Relaxed structures from a DFT study of H at the Σ5 (310)[001] symmetric tilt grain boundary in fcc Ir

They can include metastable forms and reference structures, such as a clean host or a free molecule. Learned potentials proposed many of the starting structures, and made any amorphous part.

A periodic cell (HIr176), relaxed in r2SCAN with the first 24 atoms held:
177
Lattice="7.69 6.0794 0 -7.69 6.0794 0 0 0 27.5599" pbc="T T T"
Ir -0.961 2.527 0.591
Ir 2.884 2.526 0.591
Ir -0.961 8.606 0.591
Ir 2.884 8.606 0.591
Ir -6.729 6.672 1.089
Ir -2.884 6.672 1.089
Ir 0.961 6.672 1.089
Ir 4.806 6.672 1.089
Ir -4.806 4.866 1.811
Ir -0.961 4.866 1.811
Ir 2.884 4.866 1.811
Ir -0.961 10.945 1.811
Ir -0.961 1.826 25.749
Ir -4.806 7.905 25.749
Ir -0.961 7.905 25.749
Ir 2.884 7.905 25.749
Ir -2.884 3.633 26.471
Ir 0.961 3.632 26.471
Ir -2.884 9.712 26.471
Ir 0.961 9.712 26.471
Ir -4.806 5.566 26.968
Ir -0.961 5.566 26.968
Ir 2.884 5.566 26.968
Ir 6.729 5.566 26.968
Ir -2.883 3.016 2.313
Ir 0.962 3.017 2.312
Ir -2.883 9.096 2.312
Ir 0.962 9.096 2.313
Ir -0.961 1.221 2.912
Ir -4.806 7.301 2.911
Ir -0.961 7.301 2.912
Ir 2.884 7.301 2.912
Ir -6.73 5.447 3.538
Ir -2.886 5.448 3.538
Ir 0.959 5.447 3.538
Ir 4.805 5.447 3.538
Ir -0.963 3.634 4.184
Ir 2.882 3.634 4.185
Ir -0.963 9.714 4.184
Ir 2.882 9.713 4.184
Ir 0.96 1.822 4.751
Ir -2.885 7.902 4.75
Ir 0.96 7.901 4.752
Ir 4.806 7.901 4.752
Ir -4.807 6.07 5.352
Ir -0.962 6.069 5.354
Ir 2.883 6.069 5.355
Ir 6.728 6.069 5.354
Ir -2.886 4.253 5.972
Ir 0.959 4.253 5.974
Ir 4.805 4.253 5.974
Ir 0.959 10.333 5.972
Ir -0.963 2.411 6.6
Ir 2.882 2.412 6.599
Ir -0.963 8.49 6.6
Ir 2.882 8.49 6.599
Ir -6.729 6.694 7.167
Ir -2.888 6.694 7.167
Ir 0.959 6.694 7.17
Ir 4.804 6.694 7.17
Ir -4.808 4.855 7.79
Ir -0.963 4.853 7.796
Ir 2.882 4.851 7.797
Ir -0.963 10.932 7.796
Ir -2.887 3.038 8.415
Ir 0.959 3.034 8.416
Ir -2.887 9.114 8.416
Ir 0.958 9.117 8.414
Ir -0.963 1.204 9.016
Ir -4.809 7.283 9.017
Ir -0.966 7.284 9.016
Ir 2.881 7.285 9.015
Ir -6.73 5.473 9.585
Ir -2.886 5.473 9.585
Ir 0.959 5.469 9.585
Ir 4.805 5.469 9.585
Ir -0.959 3.657 10.231
Ir 2.882 3.652 10.233
Ir -0.967 9.736 10.231
Ir 2.881 9.752 10.221
Ir 0.959 1.804 10.863
Ir -2.889 7.884 10.863
Ir 0.951 7.882 10.854
Ir 4.809 7.882 10.854
Ir 2.879 6.068 11.448
Ir -4.811 6.091 11.463
Ir -0.965 6.09 11.458
Ir 6.724 6.09 11.459
Ir -2.876 4.248 11.952
Ir 0.959 4.241 11.964
Ir 4.799 4.241 11.964
Ir 0.944 10.328 11.953
Ir 2.881 8.484 12.607
Ir -0.963 2.433 12.686
Ir 2.88 2.436 12.692
Ir -0.966 8.512 12.686
Ir -6.734 6.58 13.188
Ir -2.885 6.579 13.188
Ir 0.959 6.578 13.186
Ir 4.802 6.578 13.186
H 2.886 9.164 14.198
Ir 0.96 3.55 14.37
Ir -2.867 3.556 14.37
Ir -2.884 9.63 14.37
Ir 0.942 9.635 14.37
Ir -4.809 5.537 14.883
Ir -0.966 5.481 14.877
Ir 2.881 5.485 14.871
Ir 6.729 5.481 14.877
Ir 0.957 1.215 15.595
Ir -2.887 7.295 15.594
Ir 0.947 7.286 15.595
Ir 4.813 7.285 15.595
Ir -0.963 3.063 16.102
Ir 2.881 3.064 16.097
Ir -0.965 9.142 16.102
Ir 2.881 9.139 16.156
Ir -2.886 4.863 16.709
Ir 0.959 4.856 16.697
Ir 4.803 4.856 16.697
Ir 0.957 10.942 16.709
Ir -4.808 6.712 17.327
Ir -0.968 6.71 17.327
Ir 2.881 6.705 17.322
Ir 6.73 6.71 17.328
Ir -2.884 2.443 17.971
Ir 0.961 2.444 17.972
Ir -2.885 8.523 17.972
Ir 0.961 8.522 17.971
Ir -0.962 4.254 18.541
Ir 2.881 4.255 18.538
Ir -0.964 10.333 18.541
Ir -4.808 4.263 18.554
Ir -6.732 6.087 19.146
Ir -2.886 6.087 19.147
Ir 0.958 6.085 19.142
Ir 4.804 6.084 19.142
Ir -0.961 1.821 19.763
Ir -4.807 7.901 19.765
Ir -0.963 7.901 19.763
Ir 2.883 7.899 19.763
Ir -2.884 3.663 20.39
Ir 0.96 3.663 20.387
Ir -2.886 9.742 20.388
Ir 0.958 9.742 20.391
Ir -4.807 5.459 20.964
Ir -0.962 5.459 20.959
Ir 2.883 5.457 20.958
Ir 6.727 5.459 20.959
Ir 0.961 1.221 21.588
Ir -2.887 7.3 21.588
Ir 0.959 7.299 21.585
Ir 4.805 7.299 21.585
Ir -0.96 3.035 22.204
Ir 2.884 3.037 22.206
Ir -0.962 9.114 22.204
Ir 2.884 9.114 22.204
Ir -2.883 4.865 22.809
Ir 0.961 4.866 22.807
Ir 4.806 4.866 22.807
Ir 0.961 10.945 22.809
Ir -4.808 6.678 23.376
Ir -0.963 6.678 23.375
Ir 2.882 6.678 23.374
Ir 6.727 6.678 23.375
Ir -2.884 2.41 24.022
Ir 0.961 2.411 24.023
Ir -2.884 8.49 24.023
Ir 0.961 8.489 24.022
Ir -4.805 4.262 24.647
Ir -0.96 4.262 24.647
Ir 2.885 4.263 24.648
Ir -0.961 10.342 24.647
Ir -6.728 6.057 25.246
Ir -2.883 6.057 25.246
Ir 0.962 6.057 25.246
Ir 4.807 6.057 25.246

A periodic cell (HIr176), relaxed in r2SCAN with the first 24 atoms held:
177
Lattice="7.69 6.0794 0 -7.69 6.0794 0 0 0 27.5599" pbc="T T T"
Ir -0.961 2.527 0.591
Ir 2.884 2.526 0.591
Ir -0.961 8.606 0.591
Ir 2.884 8.606 0.591
Ir -6.729 6.672 1.089
Ir -2.884 6.672 1.089
Ir 0.961 6.672 1.089
Ir 4.806 6.672 1.089
Ir -4.806 4.866 1.811
Ir -0.961 4.866 1.811
Ir 2.884 4.866 1.811
Ir -0.961 10.945 1.811
Ir -0.961 1.826 25.749
Ir -4.806 7.905 25.749
Ir -0.961 7.905 25.749
Ir 2.884 7.905 25.749
Ir -2.884 3.633 26.471
Ir 0.961 3.632 26.471
Ir -2.884 9.712 26.471
Ir 0.961 9.712 26.471
Ir -4.806 5.566 26.968
Ir -0.961 5.566 26.968
Ir 2.884 5.566 26.968
Ir 6.729 5.566 26.968
Ir -2.882 3.019 2.313
Ir 0.963 3.019 2.313
Ir -2.882 9.098 2.313
Ir 0.963 9.098 2.313
Ir -0.96 1.224 2.912
Ir -4.806 7.304 2.912
Ir -0.961 7.304 2.912
Ir 2.885 7.304 2.912
Ir -6.729 5.452 3.537
Ir -2.885 5.452 3.538
Ir 0.96 5.451 3.538
Ir 4.805 5.452 3.538
Ir -0.962 3.639 4.186
Ir 2.883 3.639 4.185
Ir -0.962 9.719 4.184
Ir 2.883 9.719 4.185
Ir 0.962 7.908 4.75
Ir 0.962 1.828 4.753
Ir -2.883 7.907 4.752
Ir 4.807 7.907 4.753
Ir -4.806 6.077 5.355
Ir -0.96 6.076 5.354
Ir 2.885 6.076 5.355
Ir 6.73 6.077 5.354
Ir -2.885 4.262 5.974
Ir 0.961 4.261 5.974
Ir 4.807 4.262 5.973
Ir 0.961 10.342 5.972
Ir -0.961 2.421 6.601
Ir 2.885 2.421 6.601
Ir -0.96 8.501 6.599
Ir 2.884 8.501 6.6
Ir -6.728 6.705 7.171
Ir -2.883 6.705 7.17
Ir 0.961 6.705 7.166
Ir 4.806 6.705 7.171
Ir -4.806 4.864 7.798
Ir -0.961 4.862 7.796
Ir 2.885 4.864 7.796
Ir -0.96 10.944 7.796
Ir -2.885 3.049 8.418
Ir 0.961 3.048 8.417
Ir -2.882 9.129 8.414
Ir 0.962 9.13 8.412
Ir -0.961 1.217 9.019
Ir -4.807 7.296 9.019
Ir -0.959 7.3 9.01
Ir 2.883 7.298 9.016
Ir -6.727 5.486 9.589
Ir -2.882 5.486 9.589
Ir 0.963 5.486 9.586
Ir 4.808 5.486 9.588
Ir -0.964 3.673 10.234
Ir 2.893 3.671 10.227
Ir -0.961 9.754 10.234
Ir 2.883 9.754 10.234
Ir 0.96 7.909 10.848
Ir 0.96 1.82 10.86
Ir -2.885 7.9 10.858
Ir 4.805 7.899 10.861
Ir -0.967 6.121 11.432
Ir -4.807 6.104 11.463
Ir 2.885 6.107 11.453
Ir 6.729 6.099 11.46
Ir 0.977 4.251 11.945
Ir -2.884 4.258 11.969
Ir 4.803 4.257 11.967
Ir 0.959 10.339 11.968
Ir -0.972 2.425 12.674
Ir 2.888 2.445 12.683
Ir -0.97 8.54 12.681
Ir 2.885 8.533 12.68
Ir -6.73 6.596 13.19
Ir -2.886 6.595 13.187
Ir 0.969 6.64 13.179
Ir 4.804 6.591 13.187
H 0.04 4.97 13.592
Ir -2.885 3.536 14.373
Ir 0.97 3.494 14.374
Ir -2.887 9.615 14.372
Ir 0.959 9.613 14.369
Ir -4.812 5.468 14.87
Ir -1.009 5.49 14.917
Ir 2.883 5.473 14.873
Ir 6.725 5.469 14.868
Ir 0.955 1.186 15.604
Ir -2.891 7.279 15.601
Ir 0.961 7.284 15.604
Ir 4.799 7.276 15.594
Ir -0.971 3.033 16.115
Ir 2.88 3.045 16.106
Ir -0.965 9.127 16.099
Ir 2.878 9.126 16.101
Ir -2.895 4.839 16.706
Ir 0.956 4.843 16.704
Ir 4.801 4.84 16.696
Ir 0.956 10.917 16.697
Ir -4.81 6.693 17.328
Ir -0.965 6.706 17.342
Ir 2.88 6.694 17.325
Ir 6.722 6.692 17.326
Ir -2.888 2.428 17.973
Ir 0.959 2.427 17.973
Ir -2.886 8.509 17.974
Ir 0.958 8.508 17.976
Ir -4.814 4.241 18.543
Ir -0.965 4.242 18.541
Ir 2.879 4.242 18.54
Ir -0.966 10.322 18.54
Ir -6.734 6.071 19.143
Ir -2.888 6.073 19.146
Ir 0.956 6.073 19.144
Ir 4.802 6.072 19.144
Ir -0.965 1.808 19.762
Ir -4.809 7.889 19.763
Ir -0.964 7.892 19.771
Ir 2.881 7.888 19.763
Ir -2.888 3.652 20.389
Ir 0.958 3.652 20.388
Ir -2.887 9.732 20.389
Ir 0.957 9.731 20.391
Ir -4.809 5.448 20.959
Ir -0.963 5.447 20.961
Ir 2.881 5.448 20.96
Ir 6.726 5.448 20.96
Ir 0.958 1.211 21.585
Ir -2.887 7.291 21.587
Ir 0.958 7.29 21.588
Ir 4.803 7.29 21.585
Ir -0.962 3.027 22.204
Ir 2.883 3.027 22.204
Ir -0.962 9.107 22.206
Ir 2.882 9.107 22.205
Ir -2.885 4.859 22.807
Ir 0.96 4.858 22.807
Ir 4.805 4.859 22.808
Ir 0.959 10.939 22.808
Ir -4.809 6.672 23.375
Ir -0.964 6.672 23.376
Ir 2.881 6.672 23.375
Ir 6.726 6.672 23.375
Ir -2.885 2.406 24.021
Ir 0.96 2.405 24.021
Ir -2.885 8.485 24.022
Ir 0.96 8.486 24.023
Ir -4.806 4.259 24.647
Ir -0.961 4.259 24.647
Ir 2.884 4.26 24.647
Ir -0.961 10.339 24.648
Ir -6.728 6.055 25.247
Ir -2.883 6.055 25.246
Ir 0.962 6.054 25.246
Ir 4.807 6.055 25.246

A periodic cell (HIr176), relaxed in r2SCAN with the first 24 atoms held:
177
Lattice="7.69 6.0794 0 -7.69 6.0794 0 0 0 27.5599" pbc="T T T"
Ir -0.961 2.527 0.591
Ir 2.884 2.526 0.591
Ir -0.961 8.606 0.591
Ir 2.884 8.606 0.591
Ir -6.729 6.672 1.089
Ir -2.884 6.672 1.089
Ir 0.961 6.672 1.089
Ir 4.806 6.672 1.089
Ir -4.806 4.866 1.811
Ir -0.961 4.866 1.811
Ir 2.884 4.866 1.811
Ir -0.961 10.945 1.811
Ir -0.961 1.826 25.749
Ir -4.806 7.905 25.749
Ir -0.961 7.905 25.749
Ir 2.884 7.905 25.749
Ir -2.884 3.633 26.471
Ir 0.961 3.632 26.471
Ir -2.884 9.712 26.471
Ir 0.961 9.712 26.471
Ir -4.806 5.566 26.968
Ir -0.961 5.566 26.968
Ir 2.884 5.566 26.968
Ir 6.729 5.566 26.968
Ir -2.883 3.012 2.311
Ir 0.962 3.011 2.312
Ir -2.882 9.089 2.313
Ir 0.961 9.09 2.312
Ir -0.96 1.214 2.91
Ir -4.806 7.294 2.909
Ir -0.961 7.291 2.916
Ir 2.885 7.295 2.909
Ir -6.731 5.438 3.537
Ir -2.886 5.437 3.538
Ir 0.962 5.437 3.536
Ir 4.806 5.438 3.537
Ir -0.962 3.623 4.183
Ir 2.884 3.621 4.18
Ir -0.963 9.7 4.181
Ir 2.882 9.701 4.179
Ir 0.961 7.887 4.748
Ir 4.808 7.887 4.75
Ir 0.959 1.807 4.75
Ir -2.884 7.885 4.752
Ir 2.888 6.052 5.35
Ir -0.96 6.048 5.362
Ir -4.81 6.052 5.35
Ir 6.728 6.052 5.352
Ir -2.888 4.233 5.972
Ir 0.964 4.233 5.97
Ir 4.807 4.233 5.97
Ir 0.96 10.311 5.97
Ir -0.962 2.384 6.599
Ir 2.88 2.39 6.59
Ir -0.96 8.466 6.594
Ir 2.887 8.47 6.589
Ir -6.732 6.667 7.169
Ir -2.898 6.674 7.174
Ir 0.976 6.675 7.17
Ir 4.808 6.668 7.17
Ir -4.809 4.821 7.794
Ir -0.961 4.831 7.771
Ir 2.885 4.823 7.792
Ir -0.961 10.903 7.795
Ir -2.879 3.002 8.415
Ir 0.952 3.003 8.414
Ir -2.882 9.085 8.401
Ir 0.961 9.085 8.405
Ir -0.963 1.181 9.045
Ir -4.811 7.252 9.005
Ir -0.962 7.255 9.012
Ir 2.89 7.256 9.008
Ir -6.739 5.438 9.589
Ir -2.875 5.426 9.566
Ir 0.949 5.429 9.562
Ir 4.816 5.441 9.588
Ir -0.97 3.623 10.236
Ir 2.883 3.612 10.206
Ir -0.962 9.687 10.223
Ir 2.888 9.691 10.217
Ir -2.884 7.83 10.848
Ir 0.965 1.759 10.857
Ir 0.957 7.829 10.852
Ir 4.82 7.85 10.883
Ir -4.786 6.033 11.421
Ir -0.969 6.026 11.447
Ir 2.867 6.046 11.412
Ir 6.727 6.059 11.466
Ir 0.983 4.206 11.913
Ir 4.792 4.169 11.928
Ir 0.967 10.251 11.934
Ir -2.905 4.194 11.954
Ir 2.877 2.384 12.679
Ir -0.964 8.473 12.681
Ir 2.885 8.459 12.685
H -0.202 3.316 13.032
Ir -6.629 6.442 13.172
Ir 4.687 6.424 13.181
Ir -2.884 6.544 13.188
Ir 0.955 6.537 13.186
Ir -0.999 1.856 13.754
Ir -2.941 3.666 14.37
Ir 1.013 3.673 14.387
Ir -2.893 9.665 14.362
Ir 0.957 9.661 14.362
Ir -4.823 5.538 14.914
Ir 2.881 5.536 14.922
Ir 6.724 5.48 14.861
Ir -0.977 5.577 14.889
Ir 0.945 1.279 15.537
Ir 4.792 7.367 15.54
Ir -2.894 7.334 15.59
Ir 0.953 7.332 15.588
Ir 2.883 3.101 16.113
Ir -0.978 3.151 16.104
Ir -0.97 9.172 16.097
Ir 2.863 9.18 16.111
Ir -2.893 4.909 16.724
Ir 0.949 4.91 16.733
Ir 4.803 4.898 16.701
Ir 0.947 10.978 16.7
Ir -4.823 6.749 17.317
Ir -0.969 6.735 17.34
Ir 6.718 6.747 17.324
Ir 2.883 6.75 17.322
Ir -2.886 2.48 17.965
Ir 0.951 2.478 17.965
Ir -2.889 8.56 17.966
Ir 0.955 8.562 17.966
Ir -4.817 4.293 18.542
Ir 2.88 4.293 18.543
Ir -0.968 10.366 18.537
Ir -0.969 4.285 18.561
Ir -6.74 6.118 19.136
Ir 4.803 6.118 19.137
Ir -2.884 6.118 19.16
Ir 0.947 6.117 19.161
Ir -0.967 1.849 19.76
Ir -4.815 7.928 19.758
Ir -0.966 7.933 19.765
Ir 2.881 7.929 19.759
Ir -2.89 3.689 20.388
Ir 0.956 3.688 20.388
Ir -2.891 9.767 20.387
Ir 0.957 9.766 20.388
Ir -4.814 5.483 20.957
Ir -0.966 5.49 20.975
Ir 2.881 5.484 20.958
Ir 6.724 5.479 20.957
Ir 0.957 1.239 21.583
Ir -2.891 7.324 21.589
Ir 0.96 7.325 21.59
Ir 4.802 7.318 21.584
Ir -0.964 3.051 22.202
Ir 2.88 3.055 22.206
Ir -0.963 9.133 22.207
Ir 2.882 9.135 22.206
Ir -2.885 4.882 22.807
Ir 0.957 4.882 22.807
Ir 4.804 4.881 22.807
Ir 0.959 10.96 22.807
Ir -4.81 6.692 23.373
Ir -0.965 6.693 23.38
Ir 2.88 6.692 23.374
Ir 6.725 6.691 23.373
Ir -2.886 2.421 24.021
Ir 0.96 2.42 24.021
Ir -2.886 8.503 24.026
Ir 0.959 8.503 24.027
Ir -4.807 4.27 24.649
Ir -0.961 4.268 24.648
Ir 2.884 4.27 24.649
Ir -0.962 10.35 24.648
Ir -6.729 6.064 25.246
Ir -2.884 6.063 25.247
Ir 0.962 6.062 25.246
Ir 4.806 6.064 25.246

A periodic cell (Ir176), relaxed in r2SCAN with the first 24 atoms held:
176
Lattice="7.69 6.0794 0 -7.69 6.0794 0 0 0 27.5599" pbc="T T T"
Ir -0.961 2.527 0.591
Ir 2.884 2.526 0.591
Ir -0.961 8.606 0.591
Ir 2.884 8.606 0.591
Ir -6.729 6.672 1.089
Ir -2.884 6.672 1.089
Ir 0.961 6.672 1.089
Ir 4.806 6.672 1.089
Ir -4.806 4.866 1.811
Ir -0.961 4.866 1.811
Ir 2.884 4.866 1.811
Ir -0.961 10.945 1.811
Ir -0.961 1.826 25.749
Ir -4.806 7.905 25.749
Ir -0.961 7.905 25.749
Ir 2.884 7.905 25.749
Ir -2.884 3.633 26.471
Ir 0.961 3.632 26.471
Ir -2.884 9.712 26.471
Ir 0.961 9.712 26.471
Ir -4.806 5.566 26.968
Ir -0.961 5.566 26.968
Ir 2.884 5.566 26.968
Ir 6.729 5.566 26.968
Ir -2.883 3.01 2.313
Ir 0.962 3.01 2.313
Ir -2.882 9.087 2.315
Ir 0.961 9.087 2.315
Ir -0.961 1.213 2.911
Ir -4.807 7.292 2.911
Ir -0.962 7.289 2.918
Ir 2.884 7.293 2.911
Ir -6.732 5.435 3.539
Ir -2.887 5.434 3.54
Ir 0.961 5.434 3.539
Ir 4.806 5.435 3.539
Ir -0.963 3.619 4.185
Ir 2.883 3.618 4.182
Ir -0.963 9.696 4.184
Ir 2.881 9.697 4.183
Ir 0.959 1.803 4.752
Ir -2.885 7.881 4.755
Ir 0.961 7.881 4.755
Ir 4.808 7.883 4.752
Ir -4.811 6.047 5.353
Ir -0.962 6.043 5.366
Ir 2.887 6.047 5.353
Ir 6.727 6.048 5.354
Ir -2.889 4.227 5.974
Ir 0.962 4.227 5.974
Ir 4.805 4.227 5.973
Ir 0.958 10.307 5.973
Ir -0.964 2.379 6.603
Ir 2.878 2.384 6.594
Ir -0.963 8.46 6.599
Ir 2.886 8.464 6.594
Ir -6.733 6.661 7.173
Ir -2.9 6.667 7.178
Ir 0.973 6.668 7.177
Ir 4.807 6.661 7.173
Ir -4.809 4.815 7.798
Ir -0.963 4.82 7.78
Ir 2.883 4.815 7.797
Ir -0.963 10.896 7.798
Ir -2.88 2.994 8.419
Ir 0.95 2.994 8.42
Ir -2.889 9.078 8.408
Ir 0.96 9.078 8.409
Ir -0.965 1.173 9.048
Ir -4.815 7.246 9.014
Ir -0.964 7.246 9.019
Ir 2.886 7.245 9.015
Ir -6.739 5.432 9.592
Ir -2.874 5.417 9.572
Ir 0.947 5.417 9.571
Ir 4.812 5.431 9.591
Ir 2.872 3.604 10.22
Ir -0.965 9.678 10.224
Ir 2.889 9.683 10.22
Ir -0.964 3.61 10.257
Ir 0.951 1.755 10.884
Ir -2.884 7.821 10.854
Ir 0.956 7.82 10.854
Ir 4.809 7.835 10.884
Ir -4.784 6.021 11.425
Ir 2.853 6.021 11.425
Ir -0.966 6.012 11.453
Ir 6.725 6.045 11.465
Ir 4.79 4.163 11.93
Ir 0.965 10.241 11.929
Ir -2.894 4.179 11.957
Ir 0.962 4.178 11.958
Ir 2.877 2.371 12.691
Ir -0.965 8.465 12.687
Ir 2.883 8.452 12.691
Ir -6.628 6.431 13.172
Ir 4.7 6.432 13.172
Ir -2.882 6.535 13.188
Ir 0.953 6.537 13.188
Ir -0.964 1.89 13.721
Ir -2.933 3.673 14.367
Ir 1.006 3.671 14.368
Ir -2.887 9.678 14.36
Ir 0.961 9.677 14.36
Ir 6.726 5.514 14.848
Ir -4.814 5.547 14.913
Ir 2.885 5.547 14.911
Ir -0.964 5.572 14.877
Ir 0.948 1.3 15.524
Ir 4.81 7.38 15.524
Ir -2.888 7.344 15.582
Ir 0.957 7.345 15.583
Ir 2.892 3.111 16.107
Ir -0.966 3.161 16.084
Ir -0.965 9.191 16.091
Ir 2.868 9.191 16.105
Ir -2.887 4.917 16.72
Ir 0.957 4.918 16.719
Ir 4.807 4.91 16.697
Ir 0.952 10.99 16.698
Ir -0.965 6.742 17.332
Ir -4.819 6.76 17.312
Ir 2.891 6.761 17.312
Ir 6.725 6.757 17.318
Ir -2.881 2.488 17.959
Ir 0.956 2.488 17.959
Ir -2.884 8.57 17.96
Ir 0.959 8.571 17.961
Ir -4.812 4.302 18.538
Ir 2.885 4.302 18.537
Ir -0.964 10.376 18.532
Ir -0.964 4.293 18.553
Ir -6.736 6.128 19.132
Ir 4.807 6.127 19.133
Ir -2.88 6.126 19.155
Ir 0.951 6.125 19.154
Ir -0.963 1.858 19.754
Ir -4.811 7.936 19.754
Ir -0.962 7.94 19.759
Ir 2.885 7.936 19.754
Ir -2.887 3.696 20.383
Ir 0.96 3.695 20.383
Ir -2.887 9.774 20.384
Ir 0.96 9.774 20.384
Ir -4.81 5.49 20.953
Ir -0.962 5.496 20.97
Ir 2.885 5.49 20.954
Ir 6.727 5.486 20.953
Ir 0.96 1.245 21.581
Ir -2.889 7.33 21.586
Ir 0.964 7.33 21.585
Ir 4.805 7.324 21.581
Ir -0.961 3.056 22.199
Ir 2.883 3.06 22.203
Ir -0.96 9.137 22.203
Ir 2.885 9.14 22.203
Ir -2.883 4.885 22.804
Ir 0.96 4.886 22.804
Ir 4.806 4.885 22.804
Ir 0.961 10.964 22.804
Ir -4.808 6.695 23.371
Ir -0.963 6.696 23.376
Ir 2.882 6.695 23.372
Ir 6.727 6.695 23.37
Ir -2.884 2.423 24.02
Ir 0.961 2.423 24.02
Ir -2.884 8.505 24.024
Ir 0.961 8.505 24.025
Ir -4.806 4.272 24.648
Ir -0.96 4.27 24.647
Ir 2.885 4.271 24.647
Ir -0.961 10.352 24.646
Ir -6.728 6.066 25.245
Ir -2.883 6.064 25.245
Ir 0.963 6.064 25.245
Ir 4.807 6.065 25.244

A periodic cell (HIr176), relaxed in r2SCAN with the first 24 atoms held:
177
Lattice="7.69 6.0794 0 -7.69 6.0794 0 0 0 27.5599" pbc="T T T"
Ir -0.961 2.527 0.591
Ir 2.884 2.526 0.591
Ir -0.961 8.606 0.591
Ir 2.884 8.606 0.591
Ir -6.729 6.672 1.089
Ir -2.884 6.672 1.089
Ir 0.961 6.672 1.089
Ir 4.806 6.672 1.089
Ir -4.806 4.866 1.811
Ir -0.961 4.866 1.811
Ir 2.884 4.866 1.811
Ir -0.961 10.945 1.811
Ir -0.961 1.826 25.749
Ir -4.806 7.905 25.749
Ir -0.961 7.905 25.749
Ir 2.884 7.905 25.749
Ir -2.884 3.633 26.471
Ir 0.961 3.632 26.471
Ir -2.884 9.712 26.471
Ir 0.961 9.712 26.471
Ir -4.806 5.566 26.968
Ir -0.961 5.566 26.968
Ir 2.884 5.566 26.968
Ir 6.729 5.566 26.968
Ir -2.883 3.015 2.314
Ir 0.962 3.016 2.313
Ir -2.883 9.095 2.313
Ir 0.962 9.095 2.314
Ir -0.962 1.22 2.913
Ir -4.806 7.3 2.913
Ir -0.961 7.3 2.912
Ir 2.884 7.3 2.912
Ir -6.73 5.446 3.539
Ir -2.886 5.446 3.539
Ir 0.96 5.446 3.539
Ir 4.804 5.446 3.539
Ir -0.963 3.632 4.187
Ir 2.882 3.631 4.185
Ir -0.963 9.712 4.187
Ir 2.882 9.712 4.186
Ir 0.96 1.82 4.753
Ir -2.884 7.899 4.753
Ir 0.962 7.899 4.754
Ir 4.804 7.899 4.754
Ir -4.807 6.067 5.356
Ir -0.963 6.067 5.356
Ir 2.883 6.065 5.359
Ir 6.728 6.067 5.356
Ir -2.886 4.251 5.976
Ir 0.958 4.252 5.973
Ir 4.805 4.252 5.973
Ir 0.959 10.33 5.976
Ir -0.963 2.409 6.602
Ir 2.882 2.407 6.602
Ir -0.963 8.489 6.602
Ir 2.882 8.489 6.603
Ir -6.731 6.691 7.173
Ir -2.885 6.691 7.174
Ir 0.955 6.695 7.174
Ir 4.807 6.695 7.174
Ir -4.808 4.847 7.8
Ir -0.963 4.849 7.799
Ir 2.882 4.853 7.786
Ir -0.963 10.929 7.799
Ir -2.886 3.031 8.419
Ir 0.958 3.035 8.414
Ir -2.887 9.113 8.414
Ir 0.956 9.111 8.418
Ir -0.959 1.203 9.023
Ir -4.809 7.271 9.01
Ir -0.969 7.283 9.023
Ir 2.88 7.287 9.024
Ir -6.733 5.462 9.589
Ir -2.884 5.462 9.589
Ir 0.956 5.47 9.587
Ir 4.806 5.469 9.587
Ir -0.96 3.652 10.237
Ir 2.883 3.714 10.2
Ir -0.968 9.731 10.238
Ir 2.881 9.731 10.236
Ir 0.929 1.79 10.87
Ir -2.863 7.869 10.871
Ir 0.957 7.876 10.866
Ir 4.804 7.876 10.866
H -4.849 8.214 11.232
Ir -4.81 6.028 11.473
Ir -0.96 6.076 11.464
Ir 2.878 6.083 11.467
Ir 6.718 6.075 11.465
Ir -2.884 4.226 11.962
Ir 0.952 4.241 11.974
Ir 4.805 4.24 11.972
Ir 0.95 10.305 11.962
Ir -0.961 2.422 12.702
Ir -0.97 8.502 12.701
Ir 2.88 8.508 12.698
Ir 2.883 2.42 12.915
Ir -6.749 6.544 13.196
Ir -2.87 6.544 13.196
Ir 0.959 6.58 13.193
Ir 4.801 6.579 13.193
Ir -2.885 3.558 14.372
Ir 0.937 3.58 14.382
Ir 0.96 9.638 14.372
Ir -2.861 9.66 14.382
Ir -4.809 5.487 14.874
Ir -0.964 5.494 14.881
Ir 2.881 5.503 14.874
Ir 6.726 5.494 14.882
Ir 0.954 1.224 15.587
Ir -2.884 7.304 15.587
Ir 0.957 7.301 15.592
Ir 4.803 7.301 15.592
Ir -0.969 3.071 16.102
Ir 2.88 3.072 16.078
Ir -0.959 9.15 16.102
Ir 2.881 9.15 16.095
Ir -2.889 4.865 16.699
Ir 0.958 4.867 16.703
Ir 4.802 4.867 16.703
Ir 0.959 10.945 16.699
Ir -4.809 6.719 17.317
Ir -0.965 6.717 17.323
Ir 2.881 6.717 17.324
Ir 6.728 6.717 17.322
Ir -2.886 2.449 17.971
Ir 0.963 2.45 17.966
Ir -2.887 8.529 17.966
Ir 0.962 8.528 17.971
Ir -4.809 4.261 18.537
Ir -0.964 4.261 18.539
Ir 2.882 4.26 18.537
Ir -0.963 10.34 18.539
Ir -6.73 6.091 19.139
Ir -2.888 6.091 19.139
Ir 0.958 6.091 19.142
Ir 4.804 6.091 19.142
Ir -0.961 1.826 19.759
Ir -4.807 7.905 19.758
Ir -0.963 7.906 19.759
Ir 2.883 7.905 19.761
Ir -2.886 3.667 20.387
Ir 0.959 3.667 20.386
Ir -2.886 9.747 20.386
Ir 0.959 9.747 20.387
Ir -4.807 5.462 20.956
Ir -0.963 5.462 20.957
Ir 2.883 5.462 20.957
Ir 6.728 5.462 20.957
Ir 0.96 1.224 21.583
Ir -2.886 7.303 21.583
Ir 0.959 7.304 21.584
Ir 4.805 7.304 21.584
Ir -0.961 3.038 22.203
Ir 2.884 3.038 22.202
Ir -0.961 9.118 22.203
Ir 2.884 9.117 22.203
Ir -2.884 4.868 22.806
Ir 0.961 4.868 22.806
Ir 4.806 4.868 22.805
Ir 0.961 10.947 22.806
Ir -4.808 6.68 23.373
Ir -0.964 6.68 23.373
Ir 2.882 6.68 23.373
Ir 6.727 6.68 23.373
Ir -2.884 2.412 24.021
Ir 0.961 2.412 24.021
Ir -2.884 8.491 24.021
Ir 0.961 8.491 24.021
Ir -4.806 4.264 24.646
Ir -0.961 4.264 24.646
Ir 2.885 4.264 24.646
Ir -0.96 10.343 24.646
Ir -6.728 6.058 25.245
Ir -2.883 6.058 25.245
Ir 0.962 6.058 25.245
Ir 4.807 6.058 25.245
